Relaxed structures from a DFT study of N on O's site in amorphous InGaZnO4

They can include metastable forms and reference structures, such as a clean host or a free molecule. Learned potentials proposed many of the starting structures, and made any amorphous part.

A periodic cell (Ga24In24NO95Zn24, charge +1), relaxed in r2SCAN:
168
Lattice="12.9211 0 0 0 12.9211 0 0 0 12.9211" pbc="T T T"
Zn 11.947 5.213 0.106
Ga 8.914 6.858 0.179
O 9.045 11.485 0.236
O 8.357 3.72 0.293
In 3.783 4.836 0.474
O 2.836 6.773 0.528
Ga 9.976 0.08 0.622
O 5.925 7.851 0.614
Ga 4.116 8.203 0.788
O 1.216 11.151 0.796
O 5.848 4.868 1.143
O 11.405 9.702 1.062
O 6.49 1.497 1.166
In 7.522 9.861 1.268
O 0.436 2.608 1.398
O 9.608 1.651 1.482
In 12.163 7.834 1.5
Ga 12.482 11.078 1.509
Ga 7.96 2.508 1.636
O 0.018 5.877 1.587
O 11.484 12.653 1.61
O 3.715 9.718 1.681
O 2.985 1.545 1.883
O 8.154 6.544 1.873
In 2.887 11.562 1.943
In 11.4 2.746 2.049
Ga 6.249 6.507 1.999
O 2.842 4.626 2.296
Zn 1.749 6.449 2.341
Ga 1.867 3.076 2.378
Zn 5.248 1.363 2.61
O 4.482 7.262 2.607
O 0.976 8.437 2.636
N 3.539 0.45 2.823
O 6.154 10.104 2.817
O 10.795 4.48 2.927
O 8.827 9.984 2.963
Zn 9.432 5.78 3.116
O 10.808 7.348 3.203
O 8.087 2.924 3.383
O 12.595 10.994 3.373
O 4.984 2.887 3.718
Zn 12.259 5.474 3.702
In 4.221 9.216 3.655
O 6.223 5.963 3.943
Ga 9.868 8.755 3.885
Ga 0.884 9.726 3.944
In 11.355 12.639 3.866
O 11.553 1.829 3.957
O 2.543 10.704 3.957
O 9.188 0.218 4.059
Zn 4.094 6.083 4.101
O 1.804 2.822 4.177
O 1.109 6.046 4.194
Ga 7.262 9.78 4.244
Zn 9.593 2.153 4.388
In 6.659 3.941 4.39
O 8.191 8.224 4.673
Ga 3.527 3.071 4.846
In 2.812 12.843 4.926
O 8.646 5.351 4.964
O 0.793 0.268 5.119
O 3.346 7.736 5.135
Ga 7.427 6.718 5.219
Ga 7.87 12.788 5.232
O 5.525 9.453 5.276
O 10.635 9.553 5.348
O 6.095 0.235 5.373
In 0.142 2.481 5.423
Ga 1.563 7.26 5.444
O 12.029 4.407 5.538
O 3.845 4.772 5.456
O 0.583 8.83 5.591
O 7.747 10.93 5.641
O 11.216 12.416 5.925
O 3.565 1.647 6.043
O 9.563 2.754 6.21
O 6.379 3.487 6.352
In 10.106 4.764 6.457
In 9.759 11.096 6.496
O 3.513 11.673 6.522
Zn 4.682 8.057 6.608
In 5.569 11.21 6.559
Ga 12.853 12.655 6.693
O 6.498 6.914 6.794
In 11.776 8.598 6.882
In 5.662 1.63 6.968
O 10.577 6.876 7.008
O 8.598 12.907 7.002
O 1.571 3.6 7.055
Zn 0.073 4.962 7.148
O 1.287 6.488 7.155
O 0.025 1.475 7.313
In 3.022 5.089 7.329
Zn 6.671 5.035 7.441
Ga 9.086 1.686 7.574
Zn 2.29 10.75 7.628
O 0.449 11.171 7.596
Zn 2.357 1.977 7.802
O 3.937 6.836 7.985
O 5.434 9.594 7.955
O 8.627 5.179 8.054
O 10.712 10.132 8.053
O 5.777 12.622 8.152
O 11.569 4.303 8.309
Zn 6.683 8.173 8.383
Ga 9.399 6.842 8.458
O 7.524 2.018 8.554
O 4.376 2.056 8.556
Zn 12.082 2.4 8.748
Zn 1.691 7.682 8.747
O 2.743 9.288 8.753
O 10.326 1.541 8.899
O 8.463 8.365 8.887
O 12.739 8.382 8.944
O 2.171 0.529 9.112
Zn 7.367 0.113 9.197
O 6.031 4.863 9.212
O 3.158 4.394 9.362
In 12.409 10.477 9.414
In 4.214 0.159 9.548
Ga 4.389 9.522 9.523
Zn 9.436 9.88 9.528
Zn 7.88 3.79 9.574
In 4.466 6.265 9.928
O 8.939 11.846 9.895
O 11.972 12.55 9.941
Ga 11.06 4.813 10.008
O 10.365 6.527 9.968
In 4.865 3.329 10.149
Ga 10.28 0.245 10.168
O 5.533 8.119 10.171
Ga 0.823 0.117 10.305
O 0.225 2.737 10.346
O 2.234 6.596 10.439
O 4.159 11.134 10.409
O 1.149 11.175 10.455
O 9.626 3.793 10.553
In 1.49 4.411 10.618
O 10.896 9.614 10.824
In 11.807 7.643 10.914
O 12.533 5.402 11.063
O 6.556 12.863 11.059
O 6.744 3.167 11.247
O 4.395 1.542 11.283
O 4.866 5.076 11.623
Zn 7.917 11.579 11.591
O 9.915 1.015 11.844
Zn 6.745 8.155 11.767
O 7.661 6.238 11.88
O 1.017 0.708 12.033
Ga 1.977 7.554 11.982
O 3.303 8.882 11.985
In 2.349 10.724 11.973
Zn 5.236 11.577 12.036
Ga 9.667 2.912 12.147
Zn 6.266 1.495 12.152
Zn 0.055 2.379 12.319
O 0.318 8.149 12.316
O 6.595 10.302 12.31
O 2.426 3.505 12.364
Ga 6.777 4.7 12.388
In 2.862 1.35 12.648
Zn 10.146 9.854 12.593
O 8.589 8.669 12.772
O 11.318 3.358 12.864
O 10.744 6.812 12.902
O 3.626 12.214 12.89

A periodic cell (Ga24In24NO95Zn24, charge +1), relaxed in HSE06:
168
Lattice="12.9211 0 0 0 12.9211 0 0 0 12.9211" pbc="T T T"
Zn 11.93 5.231 0.098
Ga 8.898 6.868 0.191
O 9.054 11.492 0.239
O 8.343 3.692 0.279
In 3.771 4.839 0.461
O 2.832 6.771 0.535
Ga 9.984 0.087 0.619
O 5.884 7.816 0.603
Ga 4.099 8.202 0.808
O 1.218 11.162 0.809
O 11.426 9.699 1.047
O 5.825 4.866 1.126
O 6.494 1.493 1.173
In 7.557 9.915 1.281
O 0.427 2.595 1.399
O 9.616 1.65 1.489
In 12.151 7.834 1.508
Ga 12.486 11.073 1.521
Ga 7.965 2.499 1.638
O 12.914 5.885 1.594
O 11.478 12.639 1.609
O 3.725 9.718 1.705
O 2.966 1.511 1.884
O 8.136 6.518 1.87
In 2.889 11.552 1.946
In 11.402 2.756 2.048
Ga 6.235 6.498 1.991
O 2.82 4.602 2.26
Zn 1.731 6.427 2.337
Ga 1.862 3.053 2.371
Zn 5.243 1.361 2.613
O 4.493 7.269 2.633
O 0.948 8.444 2.639
N 3.522 0.447 2.801
O 6.176 10.114 2.806
O 10.794 4.47 2.934
O 8.843 10.005 2.979
Zn 9.427 5.771 3.121
O 10.789 7.353 3.191
O 8.081 2.941 3.378
O 12.585 11.003 3.38
O 4.972 2.883 3.724
Zn 12.254 5.479 3.707
In 4.227 9.225 3.663
In 11.327 12.644 3.84
O 11.557 1.823 3.946
O 6.229 5.934 3.947
Ga 9.854 8.748 3.889
Ga 0.873 9.731 3.944
O 2.534 10.7 3.949
O 9.184 0.234 4.066
Zn 4.125 6.105 4.145
O 1.799 2.827 4.173
O 1.107 6.063 4.199
Ga 7.262 9.792 4.243
Zn 9.595 2.17 4.39
In 6.645 3.922 4.391
O 8.162 8.215 4.632
Ga 3.516 3.078 4.851
In 2.82 12.854 4.908
O 8.662 5.362 4.98
O 0.822 0.284 5.127
O 3.349 7.752 5.148
Ga 7.429 6.71 5.212
O 5.525 9.489 5.265
Ga 7.889 12.782 5.254
O 6.121 0.235 5.406
In 0.139 2.475 5.409
Ga 1.567 7.269 5.448
O 10.614 9.51 5.369
O 12.024 4.393 5.539
O 3.832 4.772 5.471
O 0.574 8.829 5.594
O 7.766 10.928 5.642
O 11.238 12.37 5.882
O 3.576 1.648 6.036
O 9.561 2.754 6.22
O 6.376 3.484 6.348
In 10.108 4.757 6.467
In 9.779 11.082 6.482
O 3.522 11.674 6.483
Zn 4.683 8.069 6.621
In 5.569 11.226 6.558
Ga 12.854 12.662 6.671
O 6.504 6.919 6.784
In 11.772 8.583 6.886
In 5.663 1.635 6.974
O 10.594 6.863 7.022
O 8.64 12.893 7.002
O 1.582 3.596 7.057
Zn 0.079 4.95 7.136
O 1.295 6.487 7.152
O 12.907 1.482 7.283
In 3.014 5.092 7.339
Zn 6.675 5.037 7.442
Ga 9.103 1.673 7.579
Zn 2.29 10.752 7.587
O 0.459 11.208 7.61
Zn 2.381 1.979 7.798
O 5.454 9.599 7.94
O 3.949 6.818 7.988
O 10.727 10.136 8.043
O 8.632 5.18 8.056
O 5.767 12.626 8.159
O 11.572 4.308 8.31
Zn 6.698 8.176 8.383
O 7.54 2.006 8.548
Ga 9.412 6.833 8.464
O 4.389 2.055 8.563
Zn 12.086 2.404 8.742
O 2.766 9.287 8.703
Zn 1.695 7.688 8.752
O 10.333 1.529 8.909
O 8.48 8.358 8.876
O 12.742 8.393 8.939
O 2.178 0.533 9.117
Zn 7.358 0.114 9.21
O 6.02 4.858 9.208
O 3.146 4.391 9.365
In 12.415 10.476 9.403
Ga 4.396 9.533 9.494
Zn 9.452 9.881 9.515
In 4.214 0.168 9.554
Zn 7.883 3.781 9.577
In 4.47 6.267 9.925
O 8.941 11.848 9.909
Ga 11.077 4.81 10.011
O 10.387 6.523 9.965
O 11.978 12.535 9.956
In 4.853 3.339 10.15
Ga 10.289 0.237 10.174
O 5.52 8.129 10.164
Ga 0.833 0.09 10.298
O 0.211 2.772 10.348
O 2.245 6.605 10.445
O 4.164 11.136 10.388
O 1.149 11.155 10.463
O 9.639 3.795 10.555
In 1.493 4.413 10.625
O 10.902 9.607 10.818
In 11.808 7.646 10.91
O 12.542 5.407 11.065
O 6.552 12.87 11.073
O 6.723 3.18 11.242
O 4.386 1.546 11.282
O 4.848 5.08 11.612
Zn 7.914 11.595 11.604
O 9.927 1.017 11.848
Zn 6.72 8.171 11.792
O 7.652 6.243 11.892
O 1.031 0.715 12.008
Ga 1.975 7.552 11.989
O 3.272 8.897 12.021
In 2.334 10.728 11.989
Zn 5.23 11.564 12.019
Ga 9.675 2.916 12.146
Zn 6.258 1.51 12.155
Zn 0.056 2.381 12.313
O 0.31 8.122 12.309
O 6.602 10.31 12.334
O 2.429 3.496 12.356
Ga 6.767 4.706 12.386
In 2.861 1.341 12.643
Zn 10.153 9.841 12.594
O 8.58 8.68 12.81
O 11.316 3.365 12.872
O 10.725 6.823 12.903
O 3.615 12.204 12.883

A periodic cell (Ga24In24NO95Zn24, net moment 1 μB), relaxed in r2SCAN:
168
Lattice="12.9211 0 0 0 12.9211 0 0 0 12.9211" pbc="T T T"
O 3.588 12.295 0.007
Zn 11.933 5.245 0.115
Ga 8.888 6.846 0.178
O 9.066 11.483 0.232
O 8.351 3.698 0.277
In 3.724 4.701 0.477
O 2.856 6.75 0.48
Ga 9.992 0.076 0.604
O 5.956 7.885 0.634
Ga 4.119 8.176 0.797
O 1.226 11.228 0.825
O 11.395 9.713 1.049
O 6.478 1.519 1.129
O 5.821 4.872 1.113
O 3.472 2.446 1.321
In 7.421 9.774 1.277
O 0.546 2.583 1.43
O 9.635 1.654 1.46
In 12.111 7.836 1.5
Ga 12.49 11.065 1.517
Ga 7.96 2.477 1.627
O 12.905 5.886 1.609
O 11.491 12.644 1.61
O 3.664 9.697 1.673
O 8.145 6.518 1.871
In 11.486 2.698 2.039
Ga 6.236 6.478 2.006
In 2.895 11.561 2.008
Ga 2.012 3.179 2.31
Zn 1.698 6.529 2.329
Zn 4.957 1.521 2.352
O 2.845 4.852 2.395
O 4.505 7.271 2.595
O 0.926 8.435 2.621
O 10.788 4.413 2.91
O 8.765 9.927 2.945
O 6.091 10.062 2.857
N 3.834 0.126 3.134
Zn 9.42 5.711 3.101
O 10.763 7.318 3.189
O 8.13 2.938 3.36
O 12.574 10.966 3.38
O 5.004 2.865 3.729
Zn 12.238 5.428 3.685
In 4.182 9.169 3.673
In 11.303 12.593 3.84
O 11.594 1.769 3.945
O 6.214 5.91 3.925
Ga 9.814 8.711 3.881
O 9.179 0.206 4.049
Zn 3.966 5.948 3.95
Ga 0.844 9.686 3.972
O 2.505 10.583 4.022
O 1.923 2.695 4.069
O 1.049 6.047 4.208
Ga 7.216 9.735 4.262
Zn 9.63 2.159 4.352
In 6.67 3.893 4.383
O 8.152 8.184 4.683
Ga 3.576 2.998 4.874
O 8.651 5.315 4.965
In 2.936 12.709 5.042
O 3.325 7.65 5.102
O 0.917 0.221 5.156
Ga 7.405 6.661 5.206
Ga 7.865 12.749 5.22
O 5.489 9.418 5.324
O 10.606 9.509 5.335
In 0.243 2.424 5.351
O 3.861 4.728 5.434
O 6.103 0.161 5.468
O 12.036 4.32 5.481
Ga 1.543 7.235 5.455
O 0.535 8.787 5.614
O 7.755 10.886 5.633
O 11.26 12.356 5.898
O 3.596 1.602 6.09
O 9.546 2.716 6.187
O 6.393 3.449 6.352
In 10.115 4.719 6.458
In 9.773 11.07 6.485
Zn 4.693 7.993 6.568
In 5.623 11.168 6.635
O 3.564 11.616 6.678
Ga 12.891 12.621 6.671
O 6.496 6.875 6.792
In 11.725 8.534 6.887
In 5.692 1.599 6.999
O 1.594 3.561 6.954
O 10.505 6.84 7.004
O 8.623 12.861 6.977
Zn 0.083 4.898 7.073
O 1.273 6.447 7.16
O 0.04 1.449 7.275
In 3.036 5.092 7.275
Zn 6.669 4.991 7.443
Ga 9.078 1.642 7.547
O 0.454 11.17 7.645
Zn 2.284 10.735 7.729
Zn 2.378 1.959 7.769
O 3.904 6.863 7.964
O 5.502 9.59 8.039
O 8.601 5.098 8.078
O 10.682 10.091 8.053
O 11.53 4.304 8.206
O 5.797 12.61 8.217
Zn 6.693 8.114 8.39
O 4.371 2.051 8.549
Ga 9.41 6.734 8.524
O 7.537 1.989 8.553
Zn 12.042 2.38 8.633
Zn 1.702 7.691 8.711
O 2.76 9.286 8.835
O 10.321 1.484 8.864
O 12.732 8.363 8.917
O 8.464 8.26 8.969
O 2.148 0.53 9.117
O 5.971 4.913 9.191
Zn 7.371 0.112 9.261
O 3.121 4.401 9.283
In 12.384 10.429 9.424
Zn 9.402 9.835 9.528
In 4.204 0.161 9.55
Zn 7.971 3.758 9.58
Ga 4.417 9.526 9.579
In 4.435 6.269 9.921
O 8.928 11.819 9.917
O 11.959 12.503 9.927
Ga 11.251 4.656 10.037
O 10.444 6.387 9.961
In 4.863 3.352 10.103
Ga 10.277 0.223 10.167
O 5.527 8.091 10.202
Ga 0.813 0.025 10.288
O 12.769 3.135 10.285
O 2.257 6.662 10.404
In 1.45 4.582 10.502
O 1.123 11.122 10.523
O 4.152 11.152 10.455
O 9.707 3.747 10.561
O 10.87 9.579 10.823
In 11.789 7.619 10.92
O 12.581 5.562 11.136
O 6.563 12.886 11.102
O 4.392 1.575 11.236
O 6.766 3.19 11.181
O 4.797 5.004 11.611
Zn 7.901 11.58 11.631
O 9.943 1.008 11.836
Zn 6.743 8.119 11.755
O 0.981 0.883 11.889
O 7.643 6.217 11.874
Ga 1.974 7.572 11.983
O 3.322 8.887 11.984
In 2.381 10.723 12.028
Zn 6.256 1.551 12.139
Zn 5.218 11.657 12.09
Ga 9.706 2.906 12.172
O 2.156 3.64 12.21
Zn 0.172 2.616 12.279
O 0.322 8.195 12.313
O 6.549 10.342 12.35
Ga 6.759 4.677 12.379
In 2.828 1.448 12.569
Zn 10.113 9.849 12.597
O 8.553 8.66 12.751
O 11.353 3.384 12.903
O 10.716 6.833 12.914

A periodic cell (Ga24In24NO95Zn24, net moment 1 μB), relaxed in HSE06:
168
Lattice="12.9211 0 0 0 12.9211 0 0 0 12.9211" pbc="T T T"
O 3.581 12.285 0.007
Zn 11.922 5.263 0.108
Ga 8.878 6.856 0.185
O 9.1 11.497 0.22
O 8.342 3.671 0.259
In 3.713 4.712 0.466
O 2.859 6.755 0.48
Ga 10.016 0.085 0.599
O 5.944 7.884 0.644
Ga 4.112 8.175 0.816
O 1.233 11.23 0.839
O 11.418 9.711 1.037
O 6.484 1.52 1.128
O 5.802 4.878 1.088
O 3.459 2.429 1.315
In 7.401 9.76 1.289
O 0.539 2.591 1.436
O 9.65 1.655 1.463
In 12.094 7.837 1.51
Ga 12.497 11.062 1.526
Ga 7.97 2.467 1.625
O 12.885 5.9 1.611
O 11.499 12.638 1.612
O 3.663 9.683 1.705
O 8.133 6.497 1.866
In 11.491 2.71 2.04
Ga 6.229 6.464 2.005
In 2.9 11.541 2.014
Ga 2.015 3.171 2.306
Zn 1.68 6.526 2.322
Zn 4.955 1.528 2.351
O 2.838 4.846 2.376
O 4.516 7.264 2.61
O 0.898 8.437 2.627
O 10.79 4.409 2.91
O 8.749 9.919 2.942
O 6.086 10.053 2.863
N 3.823 0.11 3.134
Zn 9.417 5.707 3.109
O 10.741 7.326 3.178
O 8.123 2.944 3.355
O 12.567 10.973 3.385
O 4.989 2.863 3.738
Zn 12.238 5.429 3.688
In 4.178 9.164 3.688
In 11.296 12.606 3.822
O 11.6 1.768 3.936
O 6.222 5.875 3.923
Ga 9.789 8.704 3.882
Zn 3.96 5.936 3.954
Ga 0.833 9.688 3.974
O 2.495 10.572 4.021
O 9.182 0.212 4.054
O 1.916 2.709 4.069
O 1.051 6.054 4.207
Ga 7.205 9.735 4.266
Zn 9.63 2.167 4.356
In 6.658 3.869 4.384
O 8.122 8.171 4.658
Ga 3.564 3.001 4.883
O 8.665 5.322 4.982
In 2.94 12.714 5.041
O 3.319 7.653 5.101
O 0.941 0.236 5.171
Ga 7.4 6.645 5.199
Ga 7.88 12.737 5.228
In 0.241 2.425 5.346
O 5.481 9.434 5.328
O 10.58 9.472 5.348
O 3.849 4.724 5.449
O 6.127 0.159 5.494
O 12.03 4.313 5.48
Ga 1.538 7.24 5.454
O 0.518 8.781 5.612
O 7.765 10.881 5.629
O 11.28 12.313 5.861
O 3.609 1.601 6.088
O 9.549 2.715 6.196
O 6.399 3.439 6.348
In 10.116 4.713 6.469
In 9.789 11.057 6.469
Zn 4.692 7.986 6.565
In 5.621 11.176 6.637
O 3.571 11.61 6.652
Ga 12.887 12.632 6.659
O 6.497 6.872 6.784
In 11.716 8.525 6.891
In 5.695 1.599 7.002
O 1.6 3.555 6.95
O 10.518 6.829 7.019
O 8.66 12.844 6.966
Zn 0.086 4.89 7.062
O 12.914 1.46 7.248
O 1.274 6.446 7.154
In 3.023 5.096 7.281
Zn 6.674 4.986 7.448
Ga 9.096 1.622 7.545
Zn 2.281 10.748 7.714
O 0.459 11.208 7.663
Zn 2.404 1.969 7.771
O 3.896 6.857 7.963
O 5.527 9.602 8.037
O 10.693 10.096 8.043
O 8.603 5.094 8.09
O 11.532 4.312 8.207
O 5.788 12.615 8.221
Zn 6.706 8.116 8.384
O 7.557 1.972 8.545
Ga 9.42 6.725 8.532
O 4.388 2.054 8.552
Zn 12.036 2.389 8.633
Zn 1.706 7.7 8.712
O 2.779 9.292 8.804
O 10.325 1.472 8.872
O 12.735 8.379 8.91
O 8.477 8.254 8.96
O 2.157 0.533 9.115
O 5.931 4.921 9.174
Zn 7.364 0.106 9.27
O 3.097 4.396 9.28
In 12.388 10.433 9.419
Zn 9.419 9.833 9.519
In 4.205 0.173 9.553
Zn 7.996 3.728 9.58
Ga 4.426 9.54 9.555
In 4.429 6.277 9.912
O 8.929 11.823 9.929
O 11.966 12.496 9.946
Ga 11.266 4.66 10.037
O 10.463 6.39 9.961
In 4.848 3.367 10.099
Ga 10.284 0.215 10.174
O 5.511 8.099 10.199
Ga 0.823 0.018 10.283
O 12.782 3.152 10.28
O 2.265 6.671 10.41
O 4.157 11.161 10.437
In 1.455 4.591 10.518
O 1.125 11.119 10.528
O 9.726 3.747 10.566
O 10.878 9.574 10.819
In 11.793 7.623 10.918
O 12.588 5.566 11.133
O 6.562 12.894 11.115
O 4.385 1.585 11.229
O 6.751 3.209 11.164
O 4.776 5.009 11.598
Zn 7.902 11.602 11.658
O 9.961 1.016 11.837
Zn 6.725 8.119 11.767
O 1.005 0.89 11.873
O 7.635 6.223 11.885
Ga 1.977 7.581 11.986
O 3.3 8.909 12.018
In 2.369 10.735 12.036
Zn 6.255 1.571 12.134
Zn 5.215 11.65 12.075
Ga 9.723 2.909 12.174
O 2.158 3.648 12.214
Zn 0.182 2.618 12.28
O 0.318 8.177 12.302
Ga 6.753 4.682 12.37
O 6.556 10.354 12.375
In 2.838 1.441 12.566
Zn 10.116 9.845 12.604
O 8.543 8.665 12.771
O 11.36 3.391 12.908
O 10.702 6.843 12.915

A periodic cell (Ga24In24NO95Zn24, charge -1), relaxed in r2SCAN:
168
Lattice="12.9211 0 0 0 12.9211 0 0 0 12.9211" pbc="T T T"
Zn 11.944 5.243 0.102
Ga 8.888 6.842 0.169
O 9.076 11.487 0.23
O 8.36 3.704 0.285
In 3.722 4.684 0.478
O 2.854 6.74 0.47
Ga 10.001 0.078 0.612
O 5.952 7.876 0.613
Ga 4.114 8.171 0.793
O 1.229 11.21 0.838
O 11.397 9.71 1.042
O 6.475 1.523 1.142
O 5.827 4.882 1.111
O 3.516 2.537 1.268
In 7.422 9.752 1.266
O 0.57 2.587 1.44
O 9.641 1.661 1.459
In 12.1 7.828 1.499
Ga 12.497 11.059 1.521
Ga 7.955 2.476 1.631
O 12.896 5.877 1.607
O 3.63 9.697 1.635
O 11.499 12.643 1.617
O 8.147 6.527 1.866
In 11.507 2.698 2.037
Ga 6.233 6.486 2.003
In 2.922 11.612 2.027
Ga 2.052 3.157 2.323
Zn 1.689 6.517 2.328
Zn 4.927 1.444 2.388
O 2.848 4.866 2.407
O 4.507 7.277 2.59
O 0.905 8.408 2.619
O 6.092 9.987 2.834
O 10.789 4.407 2.914
O 8.762 9.932 2.937
N 3.775 0.138 3.115
Zn 9.423 5.711 3.096
O 10.749 7.323 3.183
O 8.141 2.954 3.36
O 12.546 10.937 3.385
O 5.003 2.876 3.709
Zn 12.243 5.407 3.692
In 4.16 9.192 3.651
O 11.598 1.775 3.945
Zn 3.953 5.943 3.937
O 6.224 5.913 3.919
Ga 9.808 8.72 3.876
In 11.33 12.599 3.851
Ga 0.835 9.666 3.967
O 2.482 10.518 4.049
O 9.196 0.212 4.057
O 1.904 2.781 4.099
O 1.039 6.042 4.217
Zn 9.636 2.168 4.349
Ga 7.202 9.733 4.26
In 6.658 3.89 4.375
O 8.152 8.192 4.689
Ga 3.587 2.996 4.864
O 8.665 5.323 4.963
In 2.97 12.737 4.964
O 3.323 7.636 5.097
O 0.918 0.233 5.161
Ga 7.412 6.66 5.198
Ga 7.877 12.761 5.225
O 5.477 9.433 5.312
O 10.598 9.506 5.338
In 0.249 2.417 5.36
O 3.883 4.727 5.435
O 6.129 0.195 5.49
O 12.032 4.314 5.49
Ga 1.543 7.231 5.458
O 0.514 8.767 5.616
O 7.753 10.896 5.618
O 11.269 12.352 5.907
O 3.602 1.63 6.105
O 9.551 2.711 6.191
O 6.415 3.455 6.352
In 10.112 4.718 6.462
In 9.773 11.071 6.481
Zn 4.691 7.999 6.55
In 5.601 11.194 6.614
O 3.555 11.669 6.665
Ga 12.908 12.619 6.67
O 6.506 6.881 6.786
In 11.72 8.534 6.887
In 5.686 1.614 7.007
O 1.586 3.567 6.989
O 10.504 6.842 7.009
O 8.637 12.856 6.986
Zn 0.081 4.897 7.078
O 1.277 6.444 7.166
O 0.043 1.446 7.287
In 3.042 5.088 7.266
Zn 6.667 5 7.441
Ga 9.082 1.64 7.554
O 0.459 11.164 7.646
Zn 2.296 10.743 7.683
Zn 2.383 1.945 7.762
O 3.928 6.854 7.952
O 5.5 9.6 8.017
O 8.601 5.102 8.079
O 10.687 10.095 8.054
O 11.521 4.307 8.207
O 5.798 12.612 8.222
Zn 6.695 8.13 8.371
Ga 9.406 6.737 8.526
O 7.545 1.992 8.561
O 4.375 2.05 8.566
Zn 12.046 2.38 8.636
Zn 1.696 7.697 8.704
O 2.762 9.283 8.786
O 10.327 1.483 8.87
O 12.727 8.362 8.92
O 8.464 8.269 8.965
O 2.146 0.529 9.127
O 5.989 4.898 9.198
Zn 7.367 0.115 9.265
O 3.14 4.411 9.28
In 12.397 10.431 9.424
Zn 9.406 9.842 9.527
In 4.201 0.156 9.558
Zn 7.957 3.764 9.59
Ga 4.41 9.524 9.554
In 4.442 6.265 9.911
O 8.934 11.822 9.921
O 11.969 12.5 9.942
Ga 11.245 4.655 10.039
O 10.435 6.389 9.965
In 4.859 3.348 10.122
Ga 10.286 0.222 10.173
O 5.532 8.091 10.178
Ga 0.827 0.015 10.312
O 12.759 3.145 10.281
O 2.252 6.663 10.383
O 4.162 11.139 10.433
In 1.448 4.585 10.474
O 1.131 11.11 10.541
O 9.701 3.748 10.57
O 10.874 9.581 10.82
In 11.789 7.62 10.916
O 12.579 5.569 11.124
O 6.565 12.889 11.106
O 4.385 1.575 11.246
O 6.763 3.185 11.198
O 4.796 5.01 11.61
Zn 7.904 11.592 11.638
Zn 6.739 8.117 11.74
O 9.948 1.007 11.84
O 0.989 0.888 11.902
O 7.646 6.213 11.864
O 3.328 8.866 11.949
Ga 1.976 7.558 11.972
In 2.372 10.692 12.066
Zn 5.215 11.635 12.073
Zn 6.239 1.544 12.162
Ga 9.713 2.905 12.182
O 2.127 3.653 12.185
Zn 0.213 2.641 12.287
O 0.327 8.19 12.306
O 6.561 10.334 12.336
Ga 6.761 4.676 12.386
In 2.84 1.421 12.609
Zn 10.116 9.853 12.593
O 8.56 8.655 12.737
O 11.367 3.381 12.902
O 10.716 6.826 12.908
O 3.586 12.282 12.882
